Relaxed surfaces of RuRh3Ni4Mg4In4 (P-43m)

Miller indices refer to the conventional cell with roughly a = 6.2 Å. A slab's termination, or an adsorbate's site, needn't be the most stable one. Unless it was free, the lattice is the bulk crystal's, which may come from another functional.

A (110) slab (8 In, 8 Mg, 8 Ni, 6 Rh and 2 Ru atoms), relaxed in r2SCAN with the first 16 atoms held:
32
Lattice="6.2159 0 0 0 8.7906 0 0 0 21.0204" pbc="T T F"
Mg 1.556 0 9.411
In 4.667 0 9.4
Ni 0 2.198 9.408
Rh 3.108 2.198 9.408
Mg 1.556 4.395 9.404
In 4.667 4.395 9.415
Ni 0 6.593 9.408
Rh 3.108 6.593 9.408
Rh 0 0 11.605
Ni 3.108 0 11.605
In 1.549 2.205 11.605
Mg 4.66 2.194 11.605
Ru 0 4.395 11.605
Ni 3.108 4.395 11.605
In 1.549 6.585 11.605
Mg 4.66 6.596 11.605
In 1.582 2.184 7.066
Mg 4.673 2.211 7.089
In 1.582 6.606 7.066
Mg 4.673 6.579 7.089
Ru 0.052 0 7.318
Rh 0.071 4.395 7.331
Ni 3.057 0 7.39
Ni 3.023 4.395 7.412
Ni 6.137 2.2 13.608
Ni 6.137 6.591 13.608
Rh 3.174 2.19 13.675
Rh 3.174 6.601 13.675
Mg 1.579 0 13.918
Mg 1.583 4.395 13.924
In 4.696 4.395 13.927
In 4.7 0 13.959

A (110) slab (8 In, 8 Mg, 8 Ni, 6 Rh and 2 Ru atoms), relaxed in r2SCAN with the first 16 atoms held:
32
Lattice="6.2159 0 0 0 8.7906 0 0 0 21.0204" pbc="T T F"
In 1.582 2.184 5.816
Mg 4.673 2.211 5.839
In 1.582 6.606 5.816
Mg 4.673 6.579 5.839
Ru 0.052 0 6.068
Ni 3.057 0 6.14
Rh 0.071 4.395 6.081
Ni 3.023 4.395 6.162
Mg 1.556 0 8.161
In 4.667 0 8.15
Ni 0 2.198 8.158
Rh 3.108 2.198 8.158
Mg 1.556 4.395 8.154
In 4.667 4.395 8.165
Ni 0 6.593 8.158
Rh 3.108 6.593 8.158
In 1.547 2.205 10.317
Mg 4.641 2.192 10.268
In 1.547 6.586 10.317
Mg 4.641 6.599 10.268
Ni 3.105 0 10.389
Rh 6.207 0 10.418
Ni 3.114 4.395 10.393
Ru 6.205 4.395 10.431
Ni 6.108 2.201 12.306
Ni 6.108 6.589 12.306
Rh 3.183 2.192 12.381
Rh 3.183 6.599 12.381
Mg 1.579 0 12.674
In 4.685 0 12.722
Mg 1.584 4.395 12.69
In 4.683 4.395 12.709

A (110) slab (8 In, 8 Mg, 8 Ni, 6 Rh and 2 Ru atoms), relaxed in r2SCAN with the first 16 atoms held:
32
Lattice="6.2159 0 0 0 8.7906 0 0 0 21.0204" pbc="T T F"
In 4.7 0 5.812
Mg 1.583 4.395 5.846
In 4.696 4.395 5.843
Mg 1.579 0 5.852
Rh 3.174 2.19 6.096
Rh 3.174 6.601 6.096
Ni 6.137 2.2 6.162
Ni 6.137 6.591 6.162
Rh 0 0 8.165
Ni 3.108 0 8.165
In 1.549 2.205 8.165
Mg 4.66 2.194 8.165
Ru 0 4.395 8.165
Ni 3.108 4.395 8.165
In 1.549 6.585 8.165
Mg 4.66 6.596 8.165
Mg 1.542 0 10.313
In 4.652 0 10.309
Mg 1.535 4.395 10.271
In 4.668 4.395 10.337
Ni 0.006 2.188 10.407
Rh 3.094 2.201 10.423
Ni 0.006 6.603 10.407
Rh 3.094 6.59 10.423
Ni 2.953 4.395 12.309
Ni 3.088 0 12.353
Ru 6.215 0 12.416
Rh 0.115 4.395 12.398
In 1.565 2.151 12.724
Mg 4.668 2.247 12.692
Mg 4.668 6.544 12.692
In 1.565 6.64 12.724

A (110) slab with N added as an adsorbate (8 In, 8 Mg, 1 N, 8 Ni, 6 Rh and 2 Ru atoms), relaxed in r2SCAN with the first 16 atoms held:
33
Lattice="6.2159 0 0 0 8.7906 0 0 0 21.0204" pbc="T T F"
In 4.7 0 5.812
Mg 1.583 4.395 5.846
In 4.696 4.395 5.843
Mg 1.579 0 5.852
Rh 3.174 2.19 6.096
Rh 3.174 6.601 6.096
Ni 6.137 2.2 6.162
Ni 6.137 6.591 6.162
Rh 0 0 8.165
Ni 3.108 0 8.165
In 1.549 2.205 8.165
Mg 4.66 2.194 8.165
Ru 0 4.395 8.165
Ni 3.108 4.395 8.165
In 1.549 6.585 8.165
Mg 4.66 6.596 8.165
Mg 1.582 0 10.245
In 4.652 0 10.304
Mg 1.523 4.395 10.302
In 4.654 4.395 10.33
Ni 0.011 2.149 10.439
Rh 3.077 2.184 10.443
Ni 0.011 6.642 10.439
Rh 3.077 6.607 10.443
Ni 3.005 4.396 12.339
Rh 0.036 4.395 12.408
Ru 0.093 0 12.465
Ni 2.979 0 12.487
Mg 4.639 2.256 12.745
Mg 4.639 6.535 12.745
In 1.563 2.254 12.77
In 1.563 6.537 12.77
N 4.642 0 13.114

A (110) slab with O added as an adsorbate (8 In, 8 Mg, 8 Ni, 1 O, 6 Rh and 2 Ru atoms), relaxed in r2SCAN with the first 16 atoms held:
33
Lattice="6.2159 0 0 0 8.7906 0 0 0 21.0204" pbc="T T F"
In 4.7 0 5.812
Mg 1.583 4.395 5.846
In 4.696 4.395 5.843
Mg 1.579 0 5.852
Rh 3.174 2.19 6.096
Rh 3.174 6.601 6.096
Ni 6.137 2.2 6.162
Ni 6.137 6.591 6.162
Rh 0 0 8.165
Ni 3.108 0 8.165
In 1.549 2.205 8.165
Mg 4.66 2.194 8.165
Ru 0 4.395 8.165
Ni 3.108 4.395 8.165
In 1.549 6.585 8.165
Mg 4.66 6.596 8.165
Mg 1.565 0.001 10.229
In 4.643 4.396 10.287
In 4.662 8.789 10.328
Rh 3.092 2.184 10.448
Ni 6.202 2.165 10.435
Mg 1.51 4.393 10.355
Rh 3.089 6.605 10.448
Ni 6.205 6.624 10.437
Ni 3.167 4.39 12.368
Ru 0.214 8.783 12.421
Ni 2.823 8.785 12.403
Rh 6.069 4.389 12.451
In 1.534 2.331 12.703
In 1.534 6.447 12.706
Mg 4.61 2.029 12.804
Mg 4.609 6.751 12.804
O 4.566 8.785 13.252

A (110) slab with O added as an adsorbate (8 In, 8 Mg, 8 Ni, 1 O, 6 Rh and 2 Ru atoms), relaxed in r2SCAN with the first 16 atoms held:
33
Lattice="6.2159 0 0 0 8.7906 0 0 0 21.0204" pbc="T T F"
In 4.7 0 5.812
Mg 1.583 4.395 5.846
In 4.696 4.395 5.843
Mg 1.579 0 5.852
Rh 3.174 2.19 6.096
Rh 3.174 6.601 6.096
Ni 6.137 2.2 6.162
Ni 6.137 6.591 6.162
Rh 0 0 8.165
Ni 3.108 0 8.165
In 1.549 2.205 8.165
Mg 4.66 2.194 8.165
Ru 0 4.395 8.165
Ni 3.108 4.395 8.165
In 1.549 6.585 8.165
Mg 4.66 6.596 8.165
Mg 1.557 4.395 10.231
In 4.624 0 10.253
In 4.674 4.395 10.336
Mg 1.519 0 10.375
Ni 6.187 2.199 10.433
Ni 6.187 6.591 10.433
Rh 3.096 2.21 10.459
Rh 3.096 6.58 10.459
Ni 3.307 0 12.423
Rh 0.278 4.395 12.396
Ni 2.772 4.395 12.395
Ru 5.973 0 12.452
In 1.518 1.993 12.705
In 1.518 6.798 12.705
Mg 4.623 2.437 12.837
Mg 4.623 6.353 12.837
O 4.481 4.395 13.229

A (110) slab with O added as an adsorbate (8 In, 8 Mg, 8 Ni, 1 O, 6 Rh and 2 Ru atoms), relaxed in r2SCAN with the first 16 atoms held:
33
Lattice="6.2159 0 0 0 8.7906 0 0 0 21.0204" pbc="T T F"
In 1.582 2.184 5.816
Mg 4.673 2.211 5.839
In 1.582 6.606 5.816
Mg 4.673 6.579 5.839
Ru 0.052 0 6.068
Ni 3.057 0 6.14
Rh 0.071 4.395 6.081
Ni 3.023 4.395 6.162
Mg 1.556 0 8.161
In 4.667 0 8.15
Ni 0 2.198 8.158
Rh 3.108 2.198 8.158
Mg 1.556 4.395 8.154
In 4.667 4.395 8.165
Ni 0 6.593 8.158
Rh 3.108 6.593 8.158
Mg 4.664 6.602 10.209
In 1.523 2.201 10.258
Mg 4.622 2.174 10.346
In 1.561 6.564 10.333
Ni 3.101 4.39 10.424
Rh 0.007 8.765 10.447
Ni 3.069 8.767 10.417
Ru 6.192 4.395 10.452
Rh 2.909 2.143 12.438
Ni 0.122 2.153 12.371
Rh 3.402 6.538 12.378
Ni 5.904 6.525 12.375
In 4.646 0.136 12.678
In 4.645 4.158 12.69
Mg 1.538 4.573 12.805
Mg 1.534 8.522 12.807
O 1.392 6.548 13.205
